Relaxed structures from a DFT study of Mn on Ga's site next to interstitial H in GaN (P63mc)

They can include metastable forms, forms that only their symmetry keeps from distorting, and reference structures, such as a clean host or a free molecule. Many lattices were held, and may come from another functional. Learned potentials proposed many of the starting structures, and made any amorphous part.

A supercell with the defect (35 Ga, 1 H, 1 Mn and 36 N atoms, charge +1, net moment 4 μB), relaxed in HSE06:
73
Lattice="-7.9599 2.7574 5.1846 7.9599 -2.7574 5.1846 4.7759 8.2721 5.1846" pbc="T T T"
N 0.005 1.842 1.955
Ga -1.579 0.918 2.59
Ga 1.588 0.976 2.647
N 6.371 -1.832 4.541
N -1.601 0.917 4.54
N 4.773 0.921 4.533
N -3.204 3.662 4.546
N -0.003 3.688 4.535
N 3.199 3.697 4.542
N 1.591 0.937 4.59
Ga 4.787 -0.909 5.175
Ga -3.186 1.829 5.189
Ga 6.357 1.844 5.181
Ga -0.022 1.858 5.171
Ga 3.203 1.86 5.174
Ga -1.6 4.59 5.178
Ga 1.595 4.593 5.181
Ga 4.795 4.608 5.19
Ga 3.199 7.369 5.189
H 6.28 7.305 6.386
N 4.803 -0.914 7.121
N -3.199 1.828 7.138
N 6.36 1.84 7.134
N -0.035 1.865 7.112
N 3.208 1.857 7.119
N -4.787 4.591 7.138
N -1.606 4.595 7.129
N 1.593 4.583 7.133
N 4.78 4.612 7.143
N 7.961 4.591 7.142
N 0.004 7.307 7.114
N 3.192 7.348 7.143
N 6.36 7.35 7.392
Ga 1.581 1.026 7.683
Ga 0.082 9.126 7.686
Ga -1.594 0.923 7.775
Ga 4.778 0.918 7.775
Ga 7.956 0.933 7.77
Ga -3.189 3.674 7.769
Ga -0.013 3.696 7.776
Ga 3.19 3.683 7.773
Ga 6.365 3.674 7.774
Ga 9.552 3.666 7.778
Ga -4.779 6.434 7.776
Ga -1.595 6.423 7.779
Ga 1.598 6.413 7.773
Ga 8 6.398 7.832
Ga 4.724 6.406 7.859
Mn -1.508 10.163 9.64
N 1.541 1.017 9.657
N -0.014 3.7 9.727
N 3.188 3.669 9.725
N 6.366 3.669 9.722
N 9.577 3.675 9.728
N -1.594 6.436 9.731
N 1.604 6.411 9.724
N 0.046 9.094 9.662
N -3.165 9.204 9.695
N 4.771 6.431 9.794
N 7.966 6.424 9.775
Ga 3.181 1.844 10.374
Ga -0.028 1.876 10.372
Ga 1.594 4.583 10.365
Ga 4.779 4.575 10.373
Ga 7.966 4.564 10.356
Ga 0.012 7.303 10.374
Ga 3.165 7.356 10.372
Ga 6.374 7.359 10.387
N 1.594 4.592 12.318
N 4.777 4.578 12.318
N 3.168 7.362 12.318
N 6.386 7.364 12.398
Ga 4.728 6.407 12.895

A supercell with the defect (35 Ga, 1 H, 1 Mn and 36 N atoms, charge +1, net moment 4 μB), relaxed in PBEsol:
73
Lattice="-7.9599 2.7574 5.1846 7.9599 -2.7574 5.1846 4.7759 8.2721 5.1846" pbc="T T T"
N 0.004 1.843 1.955
Ga -1.58 0.918 2.593
Ga 1.587 0.971 2.643
N 6.373 -1.831 4.543
N -1.606 0.918 4.541
N 4.773 0.921 4.534
N -3.202 3.663 4.547
N -0.003 3.688 4.536
N 3.199 3.696 4.542
N 1.588 0.938 4.588
Ga 4.786 -0.91 5.178
Ga -3.194 1.832 5.192
Ga 6.357 1.843 5.184
Ga -0.024 1.858 5.173
Ga 3.201 1.858 5.176
Ga -1.6 4.591 5.181
Ga 1.596 4.593 5.184
Ga 4.796 4.607 5.191
Ga 3.203 7.37 5.191
H 6.311 7.321 6.346
N 4.802 -0.914 7.124
N -3.198 1.829 7.138
N 6.36 1.839 7.135
N -0.035 1.865 7.115
N 3.207 1.854 7.121
N -4.787 4.591 7.138
N -1.606 4.595 7.13
N 1.593 4.584 7.134
N 4.778 4.608 7.142
N 7.961 4.59 7.142
N 0.004 7.309 7.117
N 3.19 7.349 7.142
N 6.362 7.351 7.378
Ga 1.58 1.021 7.688
Ga 0.076 9.13 7.692
Ga -1.595 0.924 7.778
Ga 4.778 0.919 7.779
Ga 7.956 0.933 7.772
Ga -3.189 3.674 7.771
Ga -0.013 3.696 7.778
Ga 3.189 3.682 7.775
Ga 6.365 3.674 7.775
Ga 9.552 3.666 7.78
Ga -4.78 6.434 7.778
Ga -1.594 6.424 7.781
Ga 1.599 6.414 7.775
Ga 4.729 6.408 7.848
Ga 7.998 6.401 7.828
Mn -1.52 10.161 9.613
N 1.544 1.002 9.666
N -0.013 3.7 9.728
N 3.187 3.664 9.726
N 6.368 3.67 9.723
N 9.58 3.675 9.729
N -1.593 6.435 9.731
N 1.605 6.412 9.725
N 0.03 9.105 9.672
N -3.155 9.207 9.702
N 4.769 6.429 9.787
N 7.968 6.423 9.772
Ga 3.181 1.837 10.377
Ga -0.027 1.875 10.376
Ga 1.595 4.583 10.368
Ga 4.778 4.574 10.373
Ga 7.968 4.565 10.359
Ga 0.011 7.305 10.377
Ga 3.166 7.355 10.373
Ga 6.372 7.357 10.379
N 1.594 4.592 12.319
N 4.776 4.577 12.318
N 3.168 7.363 12.32
N 6.383 7.363 12.389
Ga 4.729 6.406 12.901

A supercell with the defect (35 Ga, 1 H, 1 Mn and 36 N atoms, charge +1, net moment 4 μB), relaxed in RPBE:
73
Lattice="-7.9599 2.7574 5.1846 7.9599 -2.7574 5.1846 4.7759 8.2721 5.1846" pbc="T T T"
N 0.003 1.843 1.955
Ga -1.581 0.918 2.593
Ga 1.587 0.972 2.639
N 6.371 -1.831 4.542
N -1.605 0.918 4.541
N 4.772 0.92 4.533
N -3.203 3.662 4.547
N -0.002 3.689 4.536
N 3.2 3.698 4.543
N 1.588 0.937 4.585
Ga 4.784 -0.91 5.176
Ga -3.192 1.831 5.192
Ga 6.355 1.844 5.184
Ga -0.024 1.858 5.171
Ga 3.201 1.858 5.174
Ga -1.601 4.59 5.18
Ga 1.596 4.593 5.183
Ga 4.797 4.609 5.192
Ga 3.203 7.371 5.192
H 6.297 7.314 6.345
N 4.802 -0.914 7.123
N -3.199 1.83 7.138
N 6.359 1.839 7.135
N -0.037 1.865 7.114
N 3.208 1.854 7.12
N -4.787 4.591 7.138
N -1.607 4.595 7.13
N 1.593 4.583 7.134
N 4.779 4.609 7.142
N 7.961 4.589 7.142
N 0.003 7.307 7.116
N 3.19 7.35 7.142
N 6.36 7.35 7.366
Ga 1.58 1.021 7.687
Ga 0.076 9.129 7.691
Ga -1.595 0.924 7.778
Ga 4.777 0.918 7.779
Ga 7.955 0.933 7.772
Ga -3.189 3.674 7.771
Ga -0.013 3.696 7.778
Ga 3.189 3.682 7.774
Ga 6.364 3.673 7.775
Ga 9.553 3.665 7.78
Ga -4.779 6.434 7.778
Ga -1.595 6.424 7.781
Ga 1.599 6.414 7.775
Ga 4.726 6.407 7.848
Ga 7.997 6.4 7.823
Mn -1.512 10.165 9.634
N 1.542 1.01 9.67
N -0.014 3.701 9.728
N 3.189 3.664 9.726
N 6.368 3.669 9.722
N 9.581 3.676 9.729
N -1.593 6.436 9.731
N 1.606 6.411 9.725
N 0.037 9.099 9.675
N -3.155 9.209 9.708
N 4.77 6.43 9.788
N 7.965 6.423 9.77
Ga 3.182 1.838 10.377
Ga -0.031 1.877 10.377
Ga 1.596 4.581 10.367
Ga 4.779 4.575 10.373
Ga 7.968 4.565 10.356
Ga 0.012 7.301 10.378
Ga 3.166 7.356 10.373
Ga 6.373 7.358 10.382
N 1.594 4.592 12.318
N 4.777 4.578 12.319
N 3.168 7.363 12.32
N 6.384 7.364 12.388
Ga 4.731 6.408 12.903

A supercell with the defect (35 Ga, 1 H, 1 Mn and 36 N atoms, charge +1, net moment 4 μB), relaxed in r2SCAN:
73
Lattice="-7.9599 2.7574 5.1846 7.9599 -2.7574 5.1846 4.7759 8.2721 5.1846" pbc="T T T"
N 0.004 1.844 1.955
Ga -1.58 0.918 2.592
Ga 1.587 0.974 2.643
N 6.369 -1.832 4.541
N -1.597 0.917 4.54
N 4.773 0.922 4.533
N -3.202 3.661 4.546
N -0.002 3.688 4.535
N 3.198 3.696 4.542
N 1.591 0.933 4.588
Ga 4.786 -0.908 5.176
Ga -3.183 1.83 5.191
Ga 6.357 1.845 5.183
Ga -0.019 1.858 5.172
Ga 3.202 1.858 5.176
Ga -1.6 4.591 5.179
Ga 1.596 4.595 5.182
Ga 4.796 4.609 5.19
Ga 3.195 7.371 5.191
H 6.298 7.315 6.365
N 4.804 -0.913 7.121
N -3.197 1.831 7.138
N 6.36 1.841 7.134
N -0.035 1.865 7.114
N 3.206 1.854 7.121
N -4.787 4.592 7.137
N -1.606 4.596 7.129
N 1.593 4.584 7.133
N 4.778 4.61 7.141
N 7.96 4.592 7.141
N 0.004 7.308 7.115
N 3.189 7.35 7.143
N 6.36 7.351 7.38
Ga 1.579 1.017 7.689
Ga 0.08 9.129 7.691
Ga -1.595 0.924 7.777
Ga 4.778 0.918 7.777
Ga 7.955 0.933 7.771
Ga -3.19 3.674 7.77
Ga -0.014 3.695 7.776
Ga 3.187 3.681 7.774
Ga 6.363 3.674 7.774
Ga 9.551 3.666 7.779
Ga -4.78 6.434 7.777
Ga -1.595 6.424 7.779
Ga 1.597 6.413 7.775
Ga 8 6.4 7.828
Ga 4.724 6.406 7.851
Mn -1.51 10.154 9.645
N 1.539 1.006 9.665
N -0.014 3.699 9.727
N 3.185 3.664 9.725
N 6.366 3.669 9.721
N 9.575 3.676 9.727
N -1.592 6.438 9.73
N 1.605 6.41 9.724
N 0.055 9.1 9.666
N -3.171 9.209 9.698
N 4.771 6.429 9.788
N 7.965 6.424 9.772
Ga 3.18 1.837 10.374
Ga -0.03 1.875 10.374
Ga 1.595 4.583 10.367
Ga 4.777 4.574 10.373
Ga 7.966 4.566 10.357
Ga 0.015 7.306 10.375
Ga 3.167 7.356 10.372
Ga 6.374 7.357 10.386
N 1.594 4.593 12.318
N 4.776 4.579 12.318
N 3.167 7.364 12.318
N 6.385 7.362 12.394
Ga 4.728 6.408 12.9
